Relaxed structures: Pm-3m KHgF3(110) on R-3m RbSmS2(10-14)

4 cells of KHgF3(110) on 3 of RbSmS2(10-14), with [001] along [20-2-1]; the film is strained by −0.2% and −2.7% in the plane and +2.4% along its normal. The learned potential PET-MAD placed the film on the substrate, for up to three pairs of terminations. DFT then relaxed up to 6 Å on each side of the interface, with the rest of the substrate held and the rest of the film rigid, and the same atoms of each slab alone.

The interface (84 F, 28 Hg, 28 K, 18 Rb, 36 S and 18 Sm atoms), relaxed in r2SCAN+rVV10:
212
Lattice="0 9.0048 0 -12.4148 0 0 0 0 51.84" pbc="T T F"
S -12.413 2.267 6.637
S -8.274 2.267 6.637
S -4.136 2.267 6.637
Rb -10.341 8.538 6.616
Rb -6.202 8.538 6.616
Rb -2.064 8.538 6.616
Sm -10.347 3.978 7.058
Sm -6.208 3.978 7.058
Sm -2.07 3.978 7.058
S -12.413 5.889 7.053
S -8.275 5.889 7.053
S -4.136 5.889 7.053
S -10.345 4.085 9.685
S -6.207 4.085 9.685
S -2.068 4.085 9.685
Rb -8.275 1.409 9.792
Rb -4.137 1.409 9.792
Rb 0.001 1.409 9.792
Sm -8.277 5.984 9.801
Sm -4.139 5.984 9.801
Sm -0.001 5.984 9.801
S -10.346 7.82 10.018
S -6.208 7.82 10.018
S -2.07 7.82 10.018
S -8.277 5.892 12.569
S -4.138 5.892 12.569
S 0 5.892 12.569
Rb -10.346 3.299 12.783
Rb -6.207 3.299 12.783
Rb -2.069 3.299 12.783
Sm -10.346 7.802 12.783
Sm -6.207 7.802 12.783
Sm -2.069 7.802 12.783
S -8.277 0.707 12.996
S -4.138 0.707 12.996
S 0 0.707 12.996
S -10.346 7.793 15.607
S -6.207 7.793 15.607
S -2.069 7.793 15.607
Sm -8.277 0.699 15.82
Sm -4.138 0.699 15.82
Sm 0 0.699 15.82
Rb -8.277 5.201 15.82
Rb -4.138 5.201 15.82
Rb 0 5.201 15.82
S -10.346 2.609 16.034
S -6.207 2.609 16.034
S -2.069 2.609 16.034
S -8.266 0.67 18.633
S -0.007 0.676 18.65
S -4.138 0.679 18.663
Sm -10.351 2.567 18.823
Sm -6.208 2.562 18.853
Sm -2.06 2.578 18.861
Rb -10.358 7.107 18.947
Rb -6.211 7.123 18.887
Rb -2.054 7.13 18.919
S 0.001 4.499 19.019
S -8.254 4.489 19.052
S -4.158 4.536 19.094
S -10.318 2.504 21.589
S -6.234 2.518 21.734
S -2.064 2.599 21.656
Sm -12.296 4.409 21.83
Sm -8.361 4.391 21.836
Sm -4.13 4.369 21.881
Rb -8.377 8.939 21.89
Rb -0.023 0.008 22.207
Rb -4.043 0.104 22.179
S -1.944 6.328 22.219
S -6.287 6.375 22.177
S -10.296 6.267 22.302
F -0.075 3.922 23.974
F -4.137 5.01 23.951
F -2.058 0.126 24.067
F -8.101 3.787 24.053
Hg -7.094 6.255 24.404
F -11.662 0.956 24.541
F -4.949 1.32 24.471
Hg -1.72 5.838 24.547
F -7.641 8.63 24.5
Hg -7.105 1.794 24.628
Hg -1.185 1.951 24.97
K -10.378 3.787 25.317
K -10.114 8.142 25.251
K -4.03 8.177 25.442
K -4.567 3.529 25.747
F -2.08 3.843 25.802
F -8.954 1.619 26.044
F -8.422 6.152 26.094
F -5.588 5.954 26.24
F -11.658 6.188 26.232
F -2.275 6.54 26.568
F -2.497 0.931 26.766
F -12.146 2.518 26.832
F -6.255 1.913 26.876
Hg -10.413 1.608 27.854
Hg -10.315 6.003 27.893
Hg -4.155 6.007 27.938
Hg -4.25 1.448 27.951
F -4.712 8.208 28.043
F -10.221 8.344 28.013
F -9.821 3.819 28.144
K -0.941 8.265 28.205
K -7.374 8.503 28.168
K -7.224 3.802 28.43
F -4.197 3.765 28.376
K -1.311 3.779 28.354
F -11.968 1.505 29.573
F -8.864 1.505 29.573
F -5.761 1.505 29.573
F -2.657 1.505 29.573
F -11.968 6.008 29.573
F -8.864 6.008 29.573
F -5.761 6.008 29.573
F -2.657 6.008 29.573
Hg -7.312 1.505 31.205
Hg -1.105 1.505 31.205
K -10.416 3.756 31.205
F -7.312 3.756 31.205
K -4.209 3.756 31.205
F -1.105 3.756 31.205
Hg -7.312 6.008 31.205
Hg -1.105 6.008 31.205
K -10.416 8.259 31.205
F -7.312 8.259 31.205
K -4.209 8.259 31.205
F -1.105 8.259 31.205
F -11.968 1.505 32.838
F -8.864 1.505 32.838
F -5.761 1.505 32.838
F -2.657 1.505 32.838
F -11.968 6.008 32.838
F -8.864 6.008 32.838
F -5.761 6.008 32.838
F -2.657 6.008 32.838
Hg -10.416 1.505 34.47
Hg -4.209 1.505 34.47
F -10.416 3.756 34.47
K -7.312 3.756 34.47
F -4.209 3.756 34.47
K -1.105 3.756 34.47
Hg -10.416 6.008 34.47
Hg -4.209 6.008 34.47
F -10.416 8.259 34.47
K -7.312 8.259 34.47
F -4.209 8.259 34.47
K -1.105 8.259 34.47
F -11.968 1.505 36.103
F -8.864 1.505 36.103
F -5.761 1.505 36.103
F -2.657 1.505 36.103
F -11.968 6.008 36.103
F -8.864 6.008 36.103
F -5.761 6.008 36.103
F -2.657 6.008 36.103
Hg -7.312 1.505 37.735
Hg -1.105 1.505 37.735
K -10.416 3.756 37.735
F -7.312 3.756 37.735
K -4.209 3.756 37.735
F -1.105 3.756 37.735
Hg -7.312 6.008 37.735
Hg -1.105 6.008 37.735
K -10.416 8.259 37.735
F -7.312 8.259 37.735
K -4.209 8.259 37.735
F -1.105 8.259 37.735
F -11.968 1.505 39.368
F -8.864 1.505 39.368
F -5.761 1.505 39.368
F -2.657 1.505 39.368
F -11.968 6.008 39.368
F -8.864 6.008 39.368
F -5.761 6.008 39.368
F -2.657 6.008 39.368
K -7.242 3.752 40.645
K -1.035 3.752 40.645
K -7.242 8.255 40.645
K -1.035 8.255 40.645
F -10.277 3.759 40.833
F -4.07 3.759 40.833
F -10.277 8.261 40.833
F -4.07 8.261 40.833
Hg -10.395 1.508 41.054
Hg -4.188 1.508 41.054
Hg -10.395 6.011 41.054
Hg -4.188 6.011 41.054
F -12.405 1.495 42.083
F -6.198 1.495 42.083
F -12.405 5.997 42.083
F -6.198 5.997 42.083
F -7.782 3.758 43.239
F -1.575 3.758 43.239
F -7.782 8.26 43.239
F -1.575 8.26 43.239
F -9.77 1.511 43.325
F -3.562 1.511 43.325
F -9.77 6.014 43.325
F -3.562 6.014 43.325
K -11.263 3.766 43.782
K -5.056 3.766 43.782
K -11.263 8.269 43.782
K -5.056 8.269 43.782
Hg -7.754 1.506 43.958
Hg -1.546 1.506 43.958
Hg -7.754 6.009 43.958
Hg -1.546 6.009 43.958
F -12.211 1.513 45.049
F -6.003 1.513 45.049
F -12.211 6.015 45.049
F -6.003 6.015 45.049

The strained slab of Pm-3m KHgF3(110) alone (84 F, 28 Hg and 28 K atoms), relaxed in r2SCAN+rVV10:
140
Lattice="0 9.0048 0 -12.4148 0 0 0 0 34.56" pbc="T T F"
F -12.023 1.38 6.737
F -5.815 1.545 6.737
F -5.816 5.881 6.738
F -12.022 6.047 6.737
Hg -1.365 1.384 7.827
Hg -7.571 1.538 7.83
K -11.259 3.713 7.85
K -4.538 3.715 7.796
Hg -7.573 5.887 7.828
Hg -1.363 6.04 7.83
K -10.745 8.217 7.794
K -5.052 8.215 7.85
F -1.797 3.713 8.014
F -8.005 8.216 8.016
F -3.36 1.244 8.532
F -9.569 1.679 8.53
F -9.568 5.748 8.532
F -3.361 6.181 8.531
F -7.116 3.712 8.639
F -0.907 8.214 8.638
F -6.139 0.94 9.653
F -12.349 1.976 9.653
F -12.346 5.441 9.652
F -6.142 6.479 9.654
Hg -4.222 1.409 10.705
Hg -10.428 1.522 10.706
F -4.068 3.716 10.725
Hg -10.43 5.911 10.705
Hg -4.22 6.025 10.706
F -10.276 8.218 10.726
F -9.97 3.717 11.084
K -1.239 3.712 11.106
K -7.447 8.216 11.105
F -3.763 8.22 11.084
K -7.248 3.723 11.204
K -1.04 8.224 11.203
F -11.98 1.466 12.381
F -8.876 1.466 12.381
F -5.772 1.466 12.381
F -2.669 1.466 12.381
F -11.98 5.968 12.381
F -8.876 5.968 12.381
F -5.772 5.968 12.381
F -2.669 5.968 12.381
Hg -7.324 1.466 14.013
Hg -1.117 1.466 14.013
K -10.428 3.717 14.013
F -7.324 3.717 14.013
K -4.221 3.717 14.013
F -1.117 3.717 14.013
Hg -7.324 5.968 14.013
Hg -1.117 5.968 14.013
K -10.428 8.219 14.013
F -7.324 8.219 14.013
K -4.221 8.219 14.013
F -1.117 8.219 14.013
F -11.98 1.466 15.646
F -8.876 1.466 15.646
F -5.772 1.466 15.646
F -2.669 1.466 15.646
F -11.98 5.968 15.646
F -8.876 5.968 15.646
F -5.772 5.968 15.646
F -2.669 5.968 15.646
Hg -10.428 1.466 17.278
Hg -4.221 1.466 17.278
F -10.428 3.717 17.278
K -7.324 3.717 17.278
F -4.221 3.717 17.278
K -1.117 3.717 17.278
Hg -10.428 5.968 17.278
Hg -4.221 5.968 17.278
F -10.428 8.219 17.278
K -7.324 8.219 17.278
F -4.221 8.219 17.278
K -1.117 8.219 17.278
F -11.98 1.466 18.911
F -8.876 1.466 18.911
F -5.772 1.466 18.911
F -2.669 1.466 18.911
F -11.98 5.968 18.911
F -8.876 5.968 18.911
F -5.772 5.968 18.911
F -2.669 5.968 18.911
Hg -7.324 1.466 20.543
Hg -1.117 1.466 20.543
K -10.428 3.717 20.543
F -7.324 3.717 20.543
K -4.221 3.717 20.543
F -1.117 3.717 20.543
Hg -7.324 5.968 20.543
Hg -1.117 5.968 20.543
K -10.428 8.219 20.543
F -7.324 8.219 20.543
K -4.221 8.219 20.543
F -1.117 8.219 20.543
F -11.98 1.466 22.176
F -8.876 1.466 22.176
F -5.772 1.466 22.176
F -2.669 1.466 22.176
F -11.98 5.968 22.176
F -8.876 5.968 22.176
F -5.772 5.968 22.176
F -2.669 5.968 22.176
K -7.254 3.712 23.453
K -1.047 3.712 23.453
K -7.254 8.215 23.453
K -1.047 8.215 23.453
F -10.289 3.719 23.641
F -4.082 3.719 23.641
F -10.289 8.221 23.641
F -4.082 8.221 23.641
Hg -10.407 1.469 23.862
Hg -4.2 1.469 23.862
Hg -10.407 5.971 23.862
Hg -4.2 5.971 23.862
F -6.21 1.455 24.891
F -0.002 1.455 24.891
F -6.21 5.958 24.891
F -0.002 5.958 24.891
F -7.794 3.718 26.047
F -1.587 3.718 26.047
F -7.794 8.221 26.047
F -1.587 8.221 26.047
F -9.782 1.472 26.133
F -3.574 1.472 26.133
F -9.782 5.974 26.133
F -3.574 5.974 26.133
K -11.275 3.727 26.59
K -5.067 3.727 26.59
K -11.275 8.229 26.59
K -5.067 8.229 26.59
Hg -7.766 1.467 26.766
Hg -1.558 1.467 26.766
Hg -7.766 5.969 26.766
Hg -1.558 5.969 26.766
F -12.223 1.473 27.857
F -6.015 1.473 27.857
F -12.223 5.976 27.857
F -6.015 5.976 27.857
